Relaxed crystal structures

ThAl2 (I41/amd), relaxed in r2SCAN:
{"group": "I4_1/amd", "origin": 1, "cell": {"a": 4.318, "c": 15.185}, "sites": [["Th", "4a", 0, 0, 0], ["Al", "8e", 0, 0, 0.4172]]}
